Relaxed point defects in NO2 (Im-3)

Each is one defect in a periodic cell, named by the atoms that it adds and removes. Nearby atoms may have rearranged, and its site needn't be the most stable one. Unless it was free, the lattice is the bulk crystal's, which may come from another functional.

O in place of one N atom (N23O49, charge -3, atomic moments summing to 1.5 μB), loosely relaxed in r2SCAN+rVV10:
72
Lattice="-7.5997 -7.5997 0 -7.5997 0 -7.5997 0 -7.5997 -7.5997" pbc="T T T"
N -11.394 -11.393 -14.3
O -11.386 -12.494 -13.831
O -11.406 -10.284 -13.845
O -7.65 -8.715 -12.798
O -7.662 -6.504 -12.804
O -13.905 -11.397 -12.523
O -8.909 -11.369 -12.513
N -7.636 -7.609 -12.342
N -11.416 -14.308 -11.423
O -12.526 -13.856 -11.409
O -10.317 -13.828 -11.409
N -14.418 -11.409 -11.404
N -8.395 -11.402 -11.398
O -12.5 -8.975 -11.402
O -10.292 -8.947 -11.362
N -11.403 -8.494 -11.371
N -7.553 -7.607 -10.546
O -13.899 -11.411 -10.289
O -8.905 -11.388 -10.28
O -7.527 -8.712 -10.081
O -7.548 -6.502 -10.082
O -11.433 -12.478 -8.96
O -11.365 -10.267 -8.961
O -12.891 -7.722 -8.757
O -9.71 -7.632 -8.665
O -5.108 -7.568 -8.731
O -2.495 -7.609 -8.705
N -11.4 -11.371 -8.498
O -6.532 -12.764 -7.653
O -8.741 -12.732 -7.631
N -7.628 -12.282 -7.616
N -7.612 -10.517 -7.584
O -6.502 -10.059 -7.573
N -10.276 -7.671 -7.581
N -4.613 -7.594 -7.609
N -3.013 -7.594 -7.593
O -12.437 -7.201 -7.625
O -8.728 -5.185 -7.596
O -6.52 -5.213 -7.605
N -7.618 -4.73 -7.6
N -7.616 -2.945 -7.602
O -8.717 -2.467 -7.601
O -6.506 -2.503 -7.599
O -8.711 -10.039 -7.541
N -3.804 -3.765 -6.702
O -12.933 -7.692 -6.5
O -9.769 -7.606 -6.47
O -5.13 -7.582 -6.498
O -2.519 -7.624 -6.471
O -3.825 -4.872 -6.239
O -3.782 -2.662 -6.24
O -7.523 -8.698 -5.138
O -7.547 -6.488 -5.119
O -6.293 -3.811 -4.921
O -1.308 -3.782 -4.907
N -7.545 -7.598 -4.664
N -3.815 -6.707 -3.784
O -4.921 -6.248 -3.817
O -2.713 -6.234 -3.764
N -6.802 -3.812 -3.804
N -0.788 -3.795 -3.791
O -4.896 -1.378 -3.827
O -2.688 -1.344 -3.813
N -3.799 -0.894 -3.823
N -7.63 -7.612 -2.87
O -6.29 -3.851 -2.689
O -1.301 -3.824 -2.673
O -7.647 -8.721 -2.422
O -7.658 -6.51 -2.401
O -3.776 -4.892 -1.38
O -3.81 -2.681 -1.359
N -3.791 -3.793 -0.907
